Relaxed structures: Sn3Zn on amorphous ZrO2

The learned potential PET-MAD made the oxide and the electrode by melting and quenching. DFT then relaxed the atoms toward forces of 0.1 eV/Å.

A periodic stack of oxide and electrode (O84Sn38Zn12Zr42), relaxed in r2SCAN:
176
Lattice="10.5 0 0 0 10.5 0 0 0 27.389" pbc="T T T"
Zr 6.226 8.646 0.157
Zr 7.654 1.966 0.296
Zr 3.655 0.212 0.352
Zr 3.308 3.592 0.674
O 6.754 0.159 0.78
O 7.003 3.912 0.936
O 10.472 5.431 0.978
O 5.553 6.848 1.151
Zr 9.508 7.053 1.248
O 1.465 2.853 1.26
O 9.369 2.89 1.348
O 4.494 9.128 1.32
O 1.893 10.483 1.418
O 7.745 8.459 1.642
O 4.264 1.795 1.737
O 1.987 7.711 1.798
O 9.919 0.32 1.885
O 3.666 5.065 2.028
Zr 3.859 7.383 2.347
O 8.253 5.888 2.516
Zr 7.998 10.217 2.528
O 7.358 1.822 2.552
Zr 0.443 2.119 2.781
Zr 7.861 3.851 2.838
Zr 1.232 9.107 3.042
O 9.94 7.918 3.147
Zr 5.329 1.548 3.526
O 3.189 8.926 3.732
O 6.253 10.237 3.703
O 9.685 3.344 3.848
O 5.753 3.619 3.775
O 2.163 3.099 3.886
O 0.97 0.529 4.008
Zr 3.589 4.633 4.007
O 4.846 6.519 4.095
O 2.291 6.131 4.217
Zr 8.547 6.82 4.31
O 8.82 10.263 4.452
O 3.824 1.042 4.843
O 7.827 4.801 4.776
O 7.228 7.953 5.28
O 1.041 8.739 5.297
O 6.528 1.71 5.493
O 9.959 6.184 5.555
Zr 3.228 9.672 5.628
Zr 7.063 10.25 5.664
Zr 10.455 0.063 5.844
Zr 2.343 2.409 5.841
O 4.072 3.654 5.776
Zr 9.791 4.002 5.815
Zr 1.486 6.611 5.923
Zr 5.309 7.239 5.883
O 0.134 2.106 6.026
Zr 6.333 3.796 5.958
O 1.31 4.436 6.118
O 5.219 9.379 6.236
O 3.295 7.599 6.359
O 1.987 0.441 6.586
O 5.842 5.586 6.745
O 8.681 10.392 6.925
O 8.184 3.825 7.069
Zn 8.439 4.86 8.795
Sn 0.809 5.707 8.905
Sn 8.805 0.132 9.101
Sn 5.703 1.922 9.086
Sn 2.691 2.754 9.112
Sn 0.709 8.943 9.249
Sn 10.261 2.727 9.679
Sn 3.362 10.324 9.995
Sn 6.337 9.43 10.287
Sn 9.085 7.139 10.44
Sn 6.14 6.332 10.477
Sn 3.082 6.562 10.65
Zn 4.365 3.979 10.824
Sn 7.366 3.441 10.891
Sn 0.428 10.447 11.833
Sn 0.25 5.326 12.014
Sn 1.794 2.587 12.079
Sn 7.916 0.728 12.199
Sn 4.901 1.242 12.295
Sn 3.001 8.89 12.796
Zn 6.399 5.051 13.041
Zn 2.481 6.203 13.45
Zn 4.059 3.831 13.528
Sn 9.807 8.963 14.18
Zn 8.653 4.995 14.293
Sn 7.266 7.401 14.462
Sn 9.944 2.682 14.803
Zn 0.183 6.269 14.809
Sn 5.071 9.423 14.866
Sn 7.631 0.558 15.176
Zn 1.854 8.141 15.21
Sn 6.542 3.348 15.251
Sn 4.619 5.966 15.323
Sn 3.795 1.664 15.378
Sn 1.973 4.183 15.411
Sn 1.085 0.374 15.575
Sn 3.547 8.306 17.32
Sn 7.685 7.979 17.415
Sn 0.284 7.019 17.508
Zn 6.571 4.533 17.73
Sn 9.187 3.178 17.753
Sn 5.175 1.959 18.038
Sn 7.853 0.494 18.231
Sn 0.145 9.935 18.215
Sn 1.889 3.279 18.282
Zn 8.637 5.721 18.624
Zn 2.556 6.043 18.586
Sn 2.914 0.244 18.784
Zn 4.347 4.314 18.967
Sn 5.462 6.868 18.975
O 2.054 6.728 20.547
O 8.959 6.201 20.556
O 0.667 3.964 20.836
O 3.436 9.839 20.821
O 4.744 3.975 20.941
O 8.104 2.664 20.972
O 7.545 9.057 21.251
Zr 7.631 0.484 21.386
Zr 0.346 5.902 21.387
Zr 3.396 7.844 21.512
O 5.775 1.393 21.712
O 9.697 0.63 21.786
Zr 6.477 3.599 21.861
Zr 9.916 2.875 21.969
Zr 8.013 7.272 22.063
O 2.696 2.277 22.216
O 9.988 7.871 22.228
Zr 3.917 0.699 22.277
Zr 3.279 4.22 22.415
O 4.235 6.282 22.466
O 6.971 5.466 22.56
O 9.662 4.749 22.725
O 1.94 8.323 22.773
Zr 0.26 9.65 22.752
O 1.691 5.442 22.995
O 4.286 9.302 23.325
O 6.422 7.957 23.443
O 8.013 2.93 23.508
O 5.094 3.89 23.456
O 1.943 0.105 23.601
O 7.45 0.314 23.569
O 0.073 2.161 23.827
Zr 5.528 6.302 24.12
O 4.327 1.275 24.242
O 8.596 6.784 24.174
O 2.825 3.711 24.479
Zr 8.618 4.704 24.492
Zr 6.027 9.714 24.502
O 9.847 9.855 24.522
Zr 2.691 8.771 24.727
Zr 8.816 1.413 24.779
Zr 2.079 1.8 24.779
O 3.493 6.887 24.912
Zr 1.795 5.668 25.04
O 0.973 7.638 25.149
O 6.662 4.823 25.236
Zr 5.087 2.925 25.279
O 10.392 5.081 25.478
Zr 9.259 8.048 25.548
O 7.491 9.102 25.827
O 6.638 1.816 25.865
O 5.786 7.146 26.006
O 8.831 3.208 26.074
O 4.807 9.715 26.181
O 2.163 10.132 26.244
O 0.779 1.866 26.314
O 3.551 2.015 26.556
O 9.001 0.726 26.724
O 4.768 4.307 26.805
O 2.047 4.587 26.814
O 8.271 6.658 26.992
Zr 0.078 3.816 27.221
Zr 6.402 5.557 27.228
Zr 0.357 0.057 27.352
O 10.17 8.62 27.366

A periodic stack of oxide and electrode (O84Sn38Zn12Zr42), relaxed in r2SCAN:
176
Lattice="10.5 0 0 0 10.5 0 0 0 27.3282" pbc="T T T"
Zr 8.066 9.363 0.025
O 4.557 10.354 0.045
Zr 6.233 6.357 0.125
Zr 3.257 8.867 0.084
Zr 7.884 2.467 0.201
O 3.892 3.245 0.228
Zr 1.972 5.555 0.233
O 0.473 1.132 0.563
O 5.943 1.841 0.842
Zr 2.023 2.429 0.92
O 8.294 0.655 1.012
O 6.735 4.428 0.978
O 4.394 5.971 1.048
O 2.232 7.407 1.201
O 7.942 6.765 1.279
O 6.475 9.035 1.308
O 0.103 6.052 1.532
O 9.299 9.042 1.783
O 3.309 1.127 1.893
Zr 5.079 3.69 1.86
Zr 8.863 5.016 1.908
O 2.153 4.244 2.008
Zr 5.312 0.206 2.121
O 8.72 2.778 2.22
O 3.994 8.956 2.207
Zr 9.894 0.644 2.262
Zr 0.437 7.799 2.469
Zr 3.919 7.057 2.845
O 0.985 9.83 2.83
O 0.966 1.997 2.882
Zr 7.538 8.228 2.917
O 5.976 6.934 2.98
O 5.418 2.151 3.194
O 6.863 10.184 3.434
Zr 2.39 0.603 3.639
O 10.022 4.508 3.588
O 4.7 4.605 3.672
O 7.457 4.667 3.668
O 1.961 7.266 3.8
O 9.425 7.438 3.824
Zr 1.355 3.815 4.108
O 9.204 0.904 4.238
Zr 8.618 3.032 4.285
O 4.208 0.003 4.406
O 2.918 2.487 4.486
Zr 6.241 5.899 4.856
O 4.307 6.953 4.926
Zr 4.883 2.855 5.044
O 7.204 8.155 4.966
O 7.004 2.034 5.321
O 10.397 2.777 5.406
Zr 7.268 10.452 5.382
O 1.696 0.16 5.583
O 2.054 4.974 5.56
Zr 2.392 6.894 5.726
Zr 9.015 7.527 5.879
O 7.954 5.896 6.04
Zr 10.414 0.824 6.088
O 5.586 4.439 6.177
O 9.056 9.744 6.153
O 0.491 7.455 6.41
Zr 3.917 10.239 6.363
O 5.832 9.953 6.654
O 4.296 1.74 6.777
O 2.985 8.527 6.961
Zn 1.24 8.521 7.959
Sn 6.39 4.439 8.262
Sn 1.348 2.281 8.367
Sn 7.285 8.135 8.6
Sn 8.702 1.88 8.673
Sn 4.902 1.914 8.869
Sn 9.029 5.757 9.345
Sn 4.853 6.716 9.566
Sn 0.296 10.18 9.703
Sn 1.535 6.54 9.892
Sn 3.003 3.933 10.148
Zn 10.349 3.544 10.224
Sn 6.832 10.481 10.305
Zn 2.623 0.874 10.441
Sn 9.006 8.283 11.168
Sn 6.967 5.579 11.497
Zn 2.078 9.021 11.684
Sn 8.468 2.354 11.953
Sn 4.522 0.149 12.271
Sn 5.513 3.144 12.372
Sn 1.345 2.872 12.454
Sn 4.63 7.58 12.514
Sn 0.594 6.448 12.771
Zn 8.116 10.216 13.064
Zn 7.431 7.508 13.3
Zn 2.119 0.501 13.821
Zn 10.079 1.226 13.907
Sn 0.127 9.078 13.914
Zn 6.005 9.305 14.224
Sn 9.801 4.16 14.284
Sn 2.982 6.122 14.435
Sn 3.531 3.281 14.548
Sn 6.872 3.615 15.016
Zn 4.289 0.445 15.083
Sn 8.176 6.698 15.692
Sn 7.413 0.541 15.76
Sn 4.496 8.054 16.154
Zn 2.3 10.007 16.344
Sn 0.042 1.681 16.529
Zn 1.706 7.352 16.676
Sn 0.182 5.087 17.034
Sn 10.139 9.01 16.958
Sn 5.557 5.202 17.138
Sn 2.893 3.709 17.39
Sn 4.889 1.37 17.579
Sn 7.956 2.796 17.788
Sn 7.07 8.819 17.791
Sn 8.067 5.962 18.582
Sn 1.836 1.195 18.725
Sn 3.954 9.244 18.775
Zr 6.354 1.363 20.344
O 7.87 0.13 20.463
O 7.549 2.946 20.543
O 5.213 6.49 20.699
O 2.676 4.741 20.902
O 4.843 2.64 21.208
Zr 4.537 4.717 21.332
O 1.19 7.044 21.54
O 0.233 10.114 21.487
O 7.52 8.099 21.595
Zr 5.397 8.259 21.569
O 5.335 10.46 21.569
O 0.091 3.123 21.674
Zr 0.966 5.104 21.91
O 9.347 5.378 21.889
Zr 8.79 9.813 22.017
Zr 8.557 3.403 22.158
O 2.634 0.188 22.295
Zr 1.591 8.77 22.453
Zr 0.874 1.397 22.637
O 6.892 4.945 22.608
O 3.635 8.092 22.572
Zr 4.237 1.329 22.813
O 9.13 1.312 22.853
Zr 8.131 6.647 22.887
O 2.583 2.62 22.952
O 9.721 8.133 23.111
O 6.587 2.249 23.163
O 4.306 5.083 23.316
O 5.89 7.585 23.576
O 7.502 9.91 23.709
O 1.033 4.812 23.92
O 0.738 10.135 24.059
O 1.845 7.632 24.241
O 8.478 3.677 24.284
Zr 6.117 4.056 24.312
Zr 3.735 6.808 24.313
Zr 7.816 1.316 24.516
O 0.669 2.274 24.548
O 4.76 0.273 24.571
O 4.403 2.858 24.669
O 9.033 6.318 24.74
Zr 2.422 3.464 24.877
Zr 5.989 9.145 24.95
Zr 0.001 7.875 25.06
Zr 9.953 4.582 25.466
O 3.014 5.427 25.733
O 6.046 5.461 25.713
O 6.63 2.638 25.832
Zr 0.593 0.623 25.855
O 4.338 7.973 25.903
O 9.15 1.672 26.03
O 6.939 0.108 26.107
O 9.65 9.375 26.101
O 2.553 1.617 26.205
O 0.49 6.327 26.311
O 7.028 7.948 26.263
Zr 4.781 1.609 26.372
O 1.676 9.418 26.54
O 1.174 3.808 26.714
O 9.043 4.231 27.268

A periodic stack of oxide and electrode (O84Sn38Zn12Zr42), relaxed in r2SCAN:
176
Lattice="10.5 0 0 0 10.5 0 0 0 27.4073" pbc="T T T"
O 4.456 2.021 0.045
Zr 8.84 8.437 0.249
Zr 3.683 6.926 0.311
O 2.517 10.328 0.276
Zr 6.885 5.177 0.431
Zr 9.872 3.568 0.469
O 4.885 8.611 0.508
O 8.459 1.837 0.726
O 1.082 2.222 0.716
O 0.736 4.841 0.965
O 2.002 7.783 0.992
O 10.479 9.952 1.044
O 7.36 7.192 1.086
Zr 6.365 1.905 1.154
O 5.069 5.666 1.154
O 3.069 3.559 1.649
O 9.871 7.344 1.568
O 8.52 4.81 1.749
O 7.943 9.584 1.809
O 5.323 0.381 1.907
O 6.255 3.744 2.196
Zr 2.003 9.591 2.202
Zr 1.115 6.277 2.291
Zr 5.976 8.946 2.26
Zr 9.283 0.578 2.473
O 2.927 0.952 2.638
O 9.918 2.727 2.64
O 3.258 6.374 2.581
Zr 4.311 4.566 2.828
Zr 1.635 2.536 2.856
Zr 8.399 6.748 2.987
O 7.418 1.619 3.112
O 0.71 0.401 3.241
O 3.881 9.022 3.206
Zr 8.134 3.524 3.383
O 6.381 7.441 3.536
O 1.855 4.499 3.624
O 10.208 5.979 3.714
O 1.395 8.092 3.683
O 4.077 2.801 3.993
Zr 4.266 0.61 4.153
O 6.195 9.979 4.226
O 7.692 5.272 4.371
O 9.16 0.313 4.507
Zr 3.487 7.284 4.521
O 8.73 7.944 4.592
O 4.481 5.329 4.719
O 0.952 2.478 4.939
O 2.705 0.193 5.279
Zr 7.363 0.93 5.293
Zr 0.115 7.397 5.337
Zr 0.683 0.398 5.371
O 8.143 2.94 5.354
Zr 6.725 8.181 5.518
Zr 1.292 4.407 5.59
O 1.982 6.45 5.611
O 5.453 1.63 5.684
O 4.776 7.986 5.815
Zr 4.616 3.582 5.912
O 0.365 9.12 6.227
O 10.096 5.426 6.277
Zr 7.978 4.854 6.391
O 7.263 9.823 6.567
O 2.831 3.81 6.694
O 6.185 4.24 6.919
O 7.512 6.825 6.923
Sn 9.549 1.398 7.936
Sn 7.18 10.248 8.707
Sn 4.189 0.047 9.116
Sn 7.795 7.259 9.068
Sn 1.671 1.56 9.227
Sn 8.928 3.981 9.272
Sn 0.063 7.12 10.235
Sn 10.027 10.099 10.242
Sn 2.855 8.137 10.383
Sn 4.138 4.084 10.589
Sn 1.098 4.245 10.597
Sn 5.381 6.742 10.652
Sn 6.925 3.311 11.199
Zn 5.331 9.341 11.601
Sn 7.579 0.46 11.749
Zn 9.602 2.592 11.694
Sn 4.312 1.333 11.84
Sn 1.25 0.951 12.206
Sn 9.377 6.881 12.99
Zn 3.935 5.095 13.162
Sn 2.245 7.31 13.275
Sn 6.444 6.844 13.45
Sn 0.53 4.498 13.642
Sn 7.848 4.047 14.046
Sn 8.94 0.867 14.261
Sn 4.409 9.581 14.294
Sn 0.094 8.832 14.772
Sn 2.917 3.358 15.008
Sn 5.82 1.808 15.109
Zn 4.201 6.93 15.178
Sn 2.124 0.511 15.312
Zn 5.446 4.674 15.3
Sn 7.205 9.136 15.26
Zn 9.931 3.096 15.726
Sn 0.599 6.683 16.946
Zn 9.087 0.929 17.172
Zn 2.858 8.42 17.175
Zn 9.27 8.942 17.263
Sn 5.106 6.431 17.739
Sn 8.426 4.493 17.757
Sn 2.591 3.872 17.85
Zn 7.064 8.155 17.915
Sn 3.437 0.814 17.997
Sn 5.682 3.477 18.033
Sn 6.65 0.666 18.116
Sn 0.031 2.73 18.416
Sn 0.771 10.158 18.513
Zn 4.845 9.082 18.56
Zn 2.571 6.453 18.743
Sn 9.162 6.995 19.111
O 2.149 7.118 20.598
O 4.478 8.939 20.611
O 0.252 9.607 20.59
O 0.765 4.242 20.829
O 7.819 4.838 20.922
O 3.156 2.072 20.995
O 4.171 5.232 21.166
Zr 3.573 0.183 21.259
Zr 2.642 3.898 21.282
O 5.97 7.087 21.316
O 7.838 10.327 21.49
O 8.704 2.234 21.671
Zr 9.507 4.209 21.695
Zr 3.834 7.208 21.757
Zr 0.554 7.679 21.765
Zr 6.338 9.028 21.794
Zr 9.832 0.327 21.917
Zr 6.22 5.195 21.958
O 5.384 0.428 22.146
O 2.455 9.563 22.421
O 10.004 6.18 22.646
Zr 7.048 1.609 22.651
O 5.912 3.335 22.671
O 0.646 1.575 22.785
O 10.132 9.043 22.981
O 2.307 3.987 23.252
O 2.252 7.082 23.277
O 4.792 8.401 23.267
O 7.381 8.284 23.376
O 9.525 3.775 23.698
O 4.749 5.765 23.653
O 8.476 0.523 23.949
O 7.261 5.565 23.88
Zr 0.826 2.862 24.27
Zr 2.824 8.995 24.377
O 6.79 2.195 24.603
Zr 8.864 9.024 24.583
Zr 2.901 5.518 24.735
Zr 6.015 7.319 24.69
Zr 9.526 5.596 24.799
Zr 5.916 4.036 24.883
O 0.893 4.885 25.155
O 4.135 10.219 25.186
O 4.019 3.771 25.282
O 1.193 9.715 25.253
O 3.681 7.418 25.58
O 9.712 7.474 25.629
O 1.984 1.955 25.685
O 7.293 8.327 25.926
Zr 8.05 1.422 25.963
O 9.974 2.269 26.013
O 5.968 5.801 26.1
O 9.186 10.159 26.325
O 8.809 4.866 26.534
Zr 0.76 0.473 26.744
O 2.886 5.292 26.814
O 6.528 0.523 26.936
O 6.697 3.337 26.858
Zr 4.481 -0.001 27.071
Zr 2.897 3.194 27.089
